Relaxed structures: P4/nmm TaMoN(001) on Pm-3m Cu3Au(100)

8 cells of TaMoN(001) on 5 of Cu3Au(100), with [1-10] along [012]; the film is strained by −4.1% and −4.1% in the plane and +3.3% along its normal. The learned potential PET-MAD placed the film on the substrate, for up to three pairs of terminations. DFT then relaxed up to 6 Å on each side of the interface, with the rest of the substrate held and the rest of the film rigid, and the same atoms of each slab alone.

The interface (20 Au, 60 Cu, 32 Mo, 32 N and 32 Ta atoms), relaxed in r2SCAN+rVV10:
176
Lattice="3.726 7.4519 0 -7.4519 3.726 0 0 0 43.2" pbc="T T F"
Au -3.728 3.723 6.902
Au -0.002 3.723 6.902
Au -3.728 7.449 6.902
Au -0.002 7.449 6.902
Au 3.724 7.449 6.902
Cu -1.863 1.86 7.039
Cu -5.588 5.586 7.039
Cu -1.863 5.586 7.039
Cu 1.864 5.586 7.039
Cu -1.863 9.312 7.039
Cu -3.723 1.861 8.76
Cu 0.003 1.861 8.76
Cu -5.589 3.723 8.76
Cu -1.863 3.723 8.76
Cu -3.723 5.587 8.76
Cu 0.003 5.587 8.76
Cu -5.589 7.449 8.76
Cu -1.863 7.449 8.76
Cu 1.863 7.449 8.76
Cu -3.723 9.313 8.76
Cu -1.864 1.862 10.61
Au -3.727 3.725 10.621
Au -0.001 3.726 10.621
Cu -5.59 5.588 10.61
Cu -1.864 5.588 10.61
Cu 1.862 5.588 10.61
Au -3.727 7.452 10.621
Au -0.001 7.452 10.621
Au 3.725 7.452 10.621
Cu -1.864 9.314 10.61
Cu -3.726 1.863 12.463
Cu 0 1.863 12.463
Cu -5.589 3.726 12.463
Cu -1.863 3.726 12.463
Cu 1.863 3.726 12.463
Cu -3.726 5.589 12.463
Cu 0 5.589 12.463
Cu -1.863 7.452 12.463
Cu 1.863 7.452 12.463
Cu -3.726 9.315 12.463
Au 0 0 14.325
Cu -1.863 1.863 14.325
Au -3.726 3.726 14.325
Au 0 3.726 14.325
Cu -5.589 5.589 14.325
Cu -1.863 5.589 14.325
Cu 1.863 5.589 14.325
Au -3.726 7.452 14.325
Au 0 7.452 14.325
Cu -1.863 9.315 14.325
Cu -3.732 1.88 16.191
Cu -0.014 1.853 16.207
Cu -5.578 3.711 16.21
Cu -1.85 3.725 16.195
Cu 1.854 3.733 16.212
Cu -3.719 5.607 16.212
Cu 0.009 5.565 16.201
Cu -1.889 7.448 16.194
Cu 1.879 7.467 16.198
Cu -3.718 9.319 16.198
Cu -5.588 5.591 18.023
Au -0.014 7.46 17.995
Cu -1.865 1.861 18.125
Au -3.683 3.731 18.067
Au -0.021 3.696 18.1
Cu -1.86 5.596 18.09
Cu 1.861 5.59 18.075
Au -3.735 7.498 18.097
Cu -1.853 9.315 18.131
Au -3.714 11.157 18.084
Cu 1.837 3.706 19.926
Cu -5.528 3.787 19.881
Cu -3.751 5.618 19.871
Cu -0.006 5.622 19.86
Cu -1.835 7.438 19.939
Cu 1.812 7.41 19.864
Cu 0.016 9.289 19.919
Cu 0.02 1.805 19.96
Cu -1.856 3.762 20.07
Cu -3.694 9.353 20.073
N -1.648 3.927 22.186
N -3.512 9.518 22.186
N -0.709 1.135 22.25
N -4.441 3.001 22.281
N 1.148 4.859 22.282
N -2.575 6.724 22.256
N 0.218 7.651 22.344
N -5.37 5.79 22.358
Ta -2.57 2.051 22.46
Ta 0.228 3.007 22.476
Ta -6.31 3.939 22.484
Ta -3.517 4.852 22.484
Ta -0.722 5.802 22.474
Ta 2.071 6.714 22.476
Ta -4.433 7.643 22.473
Ta -1.634 8.598 22.463
Mo -0.715 1.135 24.486
Mo -4.438 2.995 24.497
Mo -1.645 3.926 24.462
Mo 1.15 4.859 24.497
Mo -5.372 5.793 24.524
Mo -2.577 6.725 24.487
Mo 0.217 7.655 24.519
Mo -3.508 9.515 24.463
Mo -2.575 2.069 26.065
Mo 0.213 2.998 26.066
Mo -6.305 3.925 26.064
Mo -3.503 4.859 26.065
Mo -0.716 5.787 26.064
Mo 2.085 6.722 26.064
Mo -4.438 7.659 26.066
Mo -1.65 8.587 26.066
Ta -0.714 1.134 27.948
Ta -4.44 2.997 27.948
Ta -1.645 3.928 27.948
Ta 1.149 4.86 27.948
Ta -5.371 5.791 27.948
Ta -2.577 6.723 27.948
Ta 0.218 7.654 27.948
Ta -3.508 9.517 27.948
N -2.577 2.066 28.316
N 0.217 2.997 28.316
N -6.303 3.929 28.316
N -3.509 4.86 28.316
N -0.714 5.792 28.316
N 2.08 6.723 28.316
N -4.44 7.655 28.316
N -1.645 8.586 28.316
N -0.715 1.135 30.252
N -4.441 2.998 30.252
N -1.646 3.929 30.252
N 1.149 4.861 30.252
N -5.372 5.792 30.252
N -2.578 6.723 30.252
N 0.217 7.655 30.252
N -3.509 9.518 30.252
Ta -2.578 2.065 30.616
Ta 0.216 2.997 30.616
Ta -6.304 3.928 30.616
Ta -3.51 4.86 30.616
Ta -0.715 5.791 30.616
Ta 2.079 6.723 30.616
Ta -4.441 7.654 30.616
Ta -1.647 8.586 30.616
Mo -0.718 1.133 32.471
Mo -4.444 2.996 32.471
Mo -1.649 3.927 32.471
Mo 1.145 4.859 32.471
Mo -5.375 5.79 32.471
Mo -2.581 6.722 32.471
Mo 0.213 7.653 32.471
Mo -3.513 9.516 32.471
Mo -2.582 2.065 34.077
Mo 0.213 2.996 34.077
Mo -6.308 3.928 34.077
Mo -3.513 4.859 34.077
Mo -0.719 5.791 34.077
Mo 2.075 6.722 34.077
Mo -4.445 7.654 34.077
Mo -1.65 8.585 34.077
Ta -0.715 1.132 36
Ta -4.441 2.995 36
Ta -1.647 3.927 36
Ta 1.148 4.858 36
Ta -5.373 5.79 36
Ta -2.578 6.721 36
Ta 0.216 7.653 36
Ta -3.51 9.516 36
N -2.578 2.063 36.35
N 0.217 2.994 36.35
N -6.304 3.925 36.35
N -3.51 4.857 36.35
N -0.715 5.788 36.35
N 2.079 6.72 36.35
N -4.441 7.651 36.35
N -1.647 8.583 36.35

The strained slab of P4/nmm TaMoN(001) alone (32 Mo, 32 N and 32 Ta atoms), relaxed in r2SCAN+rVV10:
96
Lattice="3.726 7.4519 0 -7.4519 3.726 0 0 0 28" pbc="T T F"
N -0.709 1.139 6.928
N -4.435 3.002 6.928
N -1.641 3.933 6.928
N 1.154 4.864 6.928
N -5.367 5.796 6.928
N -2.572 6.727 6.928
N 0.222 7.659 6.928
N -3.504 9.522 6.928
Ta -2.572 2.07 7.296
Ta 0.222 3.001 7.296
Ta -6.298 3.933 7.296
Ta -3.504 4.864 7.296
Ta -0.709 5.796 7.296
Ta 2.085 6.727 7.296
Ta -4.435 7.659 7.296
Ta -1.641 8.59 7.296
Mo -0.709 1.138 9.215
Mo -4.435 3.001 9.215
Mo -1.641 3.933 9.215
Mo 1.154 4.864 9.215
Mo -5.367 5.796 9.215
Mo -2.572 6.727 9.215
Mo 0.222 7.659 9.215
Mo -3.504 9.522 9.215
Mo -2.572 2.07 10.792
Mo 0.222 3.001 10.792
Mo -6.298 3.933 10.792
Mo -3.504 4.864 10.792
Mo -0.709 5.796 10.792
Mo 2.085 6.727 10.792
Mo -4.435 7.659 10.792
Mo -1.641 8.59 10.792
Ta -0.71 1.138 12.667
Ta -4.435 3.001 12.667
Ta -1.641 3.933 12.667
Ta 1.153 4.864 12.667
Ta -5.367 5.796 12.667
Ta -2.572 6.727 12.667
Ta 0.222 7.659 12.667
Ta -3.504 9.522 12.667
N -2.572 2.07 13.034
N 0.222 3.002 13.034
N -6.298 3.933 13.034
N -3.504 4.864 13.034
N -0.709 5.796 13.034
N 2.085 6.728 13.034
N -4.436 7.659 13.034
N -1.641 8.59 13.034
N -0.71 1.139 14.97
N -4.436 3.002 14.97
N -1.641 3.933 14.97
N 1.153 4.865 14.97
N -5.368 5.796 14.97
N -2.573 6.728 14.97
N 0.221 7.659 14.97
N -3.505 9.522 14.97
Ta -2.574 2.07 15.334
Ta 0.221 3.001 15.334
Ta -6.3 3.933 15.334
Ta -3.505 4.864 15.334
Ta -0.711 5.796 15.334
Ta 2.084 6.727 15.334
Ta -4.437 7.659 15.334
Ta -1.642 8.59 15.334
Mo -0.714 1.137 17.19
Mo -4.439 3 17.19
Mo -1.645 3.932 17.19
Mo 1.149 4.863 17.19
Mo -5.371 5.795 17.19
Mo -2.577 6.726 17.19
Mo 0.218 7.657 17.19
Mo -3.508 9.521 17.19
Mo -2.577 2.069 18.795
Mo 0.217 3 18.795
Mo -6.303 3.932 18.795
Mo -3.509 4.864 18.795
Mo -0.714 5.795 18.795
Mo 2.08 6.726 18.795
Mo -4.44 7.658 18.795
Mo -1.646 8.589 18.795
Ta -0.711 1.137 20.719
Ta -4.437 2.999 20.719
Ta -1.642 3.931 20.719
Ta 1.152 4.862 20.719
Ta -5.368 5.794 20.719
Ta -2.574 6.726 20.719
Ta 0.221 7.657 20.719
Ta -3.505 9.52 20.719
N -2.574 2.067 21.069
N 0.221 2.998 21.069
N -6.299 3.93 21.069
N -3.505 4.861 21.069
N -0.711 5.793 21.069
N 2.084 6.724 21.069
N -4.437 7.656 21.069
N -1.642 8.587 21.069

The interface (20 Au, 60 Cu, 32 Mo, 32 N and 32 Ta atoms), relaxed in r2SCAN+rVV10:
176
Lattice="3.726 7.4519 0 -7.4519 3.726 0 0 0 43.2" pbc="T T F"
Cu -0.002 1.86 6.802
Cu -5.591 3.721 6.803
Cu -1.865 3.721 6.803
Cu 1.861 3.721 6.803
Cu -3.728 5.586 6.802
Cu -0.002 5.586 6.802
Cu -1.865 7.447 6.803
Cu 1.861 7.447 6.803
Cu -3.728 9.312 6.802
Cu -0.002 9.312 6.802
Au -0.001 0 8.608
Cu -1.865 1.862 8.6
Au -3.727 3.726 8.608
Au -0.001 3.726 8.608
Cu -5.591 5.588 8.6
Cu -1.865 5.588 8.6
Cu 1.861 5.588 8.6
Au -3.727 7.452 8.608
Au -0.001 7.452 8.608
Cu -1.865 9.314 8.6
Cu -0.009 1.862 10.468
Cu -5.59 3.724 10.468
Cu -1.865 3.724 10.468
Cu 1.861 3.724 10.468
Cu -3.735 5.588 10.468
Cu -0.009 5.588 10.468
Cu -1.865 7.45 10.468
Cu 1.861 7.45 10.468
Cu -3.735 9.314 10.468
Cu -0.009 9.314 10.468
Au 0 0 12.32
Cu -1.863 1.863 12.32
Au -3.726 3.726 12.32
Au 0 3.726 12.32
Cu -5.589 5.589 12.32
Cu -1.863 5.589 12.32
Cu 1.863 5.589 12.32
Au -3.726 7.452 12.32
Au 0 7.452 12.32
Cu -1.863 9.315 12.32
Cu -3.726 1.863 14.182
Cu 0 1.863 14.182
Cu -5.589 3.726 14.182
Cu -1.863 3.726 14.182
Cu 1.863 3.726 14.182
Cu -3.726 5.589 14.182
Cu 0 5.589 14.182
Cu -1.863 7.452 14.182
Cu 1.863 7.452 14.182
Cu -3.726 9.315 14.182
Au 0.012 3.727 16.05
Au -3.723 7.445 16.049
Au -0.005 7.448 16.045
Au -0.004 0.01 16.051
Cu -1.859 1.861 16.066
Au -3.732 3.72 16.051
Cu -5.59 5.586 16.054
Cu -1.866 5.592 16.067
Cu 1.861 5.584 16.072
Cu -1.86 9.316 16.061
Cu 0.018 1.863 17.945
Cu -5.589 3.735 17.928
Cu -1.856 3.73 17.886
Cu -3.751 5.594 17.924
Cu -0.014 5.589 17.929
Cu -5.591 7.418 17.942
Cu 1.856 7.443 17.918
Cu -1.862 7.471 17.939
Cu -3.717 9.308 17.888
Cu 0.013 9.306 17.926
Cu -1.869 1.849 19.713
Cu -1.851 5.605 19.709
Cu 1.847 5.594 19.686
Cu -1.843 9.301 19.745
Au -0.041 3.702 19.802
Au -3.7 3.758 19.763
Au -3.756 7.468 19.796
Au 0.014 7.464 19.824
Au -3.701 11.127 19.776
Cu -5.605 5.579 19.893
N -5.687 5.334 22.242
N -4.776 2.523 22.326
N -2.887 6.241 22.348
N -1.045 0.682 22.355
N -1.967 3.458 22.386
N 0.845 4.405 22.363
N -0.106 7.181 22.362
N -3.83 9.06 22.392
Ta -2.91 1.605 22.539
Ta -0.102 2.539 22.531
Ta -6.629 3.468 22.538
Ta -3.829 4.387 22.539
Ta -1.026 5.31 22.549
Ta -4.748 7.193 22.539
Ta -1.978 8.111 22.532
Ta 1.768 6.269 22.554
Mo -4.761 2.529 24.541
Mo -5.694 5.328 24.515
Mo -2.896 6.258 24.549
Mo -1.037 0.671 24.551
Mo -1.966 3.462 24.563
Mo 0.829 4.395 24.554
Mo -0.105 7.19 24.553
Mo -3.827 9.053 24.566
Mo -2.899 1.601 26.124
Mo -0.1 2.53 26.121
Mo -6.621 3.467 26.118
Mo -3.834 4.396 26.117
Mo -1.036 5.327 26.125
Mo 1.759 6.259 26.125
Mo -4.762 7.185 26.12
Mo -1.966 8.122 26.125
Ta -1.035 0.669 28.004
Ta -4.761 2.532 28.004
Ta -1.967 3.463 28.004
Ta 0.828 4.395 28.004
Ta -5.693 5.326 28.004
Ta -2.898 6.258 28.004
Ta -0.104 7.189 28.004
Ta -3.83 9.052 28.004
N -2.898 1.601 28.371
N -0.104 2.532 28.371
N -6.624 3.464 28.371
N -3.83 4.395 28.371
N -1.035 5.327 28.371
N 1.759 6.258 28.371
N -4.761 7.19 28.371
N -1.967 8.121 28.371
N -1.036 0.67 30.307
N -4.762 2.533 30.307
N -1.967 3.464 30.307
N 0.827 4.396 30.307
N -5.693 5.327 30.307
N -2.899 6.259 30.307
N -0.104 7.19 30.307
N -3.83 9.053 30.307
Ta -2.9 1.601 30.671
Ta -0.105 2.532 30.671
Ta -6.625 3.463 30.671
Ta -3.831 4.395 30.671
Ta -1.036 5.326 30.671
Ta 1.758 6.258 30.671
Ta -4.763 7.189 30.671
Ta -1.968 8.121 30.671
Mo -1.039 0.668 32.527
Mo -4.765 2.531 32.527
Mo -1.971 3.462 32.527
Mo 0.824 4.394 32.527
Mo -5.697 5.325 32.527
Mo -2.902 6.257 32.527
Mo -0.108 7.188 32.527
Mo -3.834 9.051 32.527
Mo -2.903 1.6 34.132
Mo -0.109 2.531 34.132
Mo -6.629 3.463 34.132
Mo -3.835 4.394 34.132
Mo -1.04 5.326 34.132
Mo 1.754 6.257 34.132
Mo -4.766 7.189 34.132
Mo -1.972 8.12 34.132
Ta -1.037 0.667 36.056
Ta -4.763 2.53 36.056
Ta -1.968 3.462 36.056
Ta 0.826 4.393 36.056
Ta -5.694 5.325 36.056
Ta -2.9 6.256 36.056
Ta -0.105 7.188 36.056
Ta -3.831 9.051 36.056
N -2.899 1.598 36.406
N -0.105 2.529 36.406
N -6.625 3.461 36.406
N -3.831 4.392 36.406
N -1.036 5.324 36.406
N 1.758 6.255 36.406
N -4.762 7.186 36.406
N -1.968 8.118 36.406
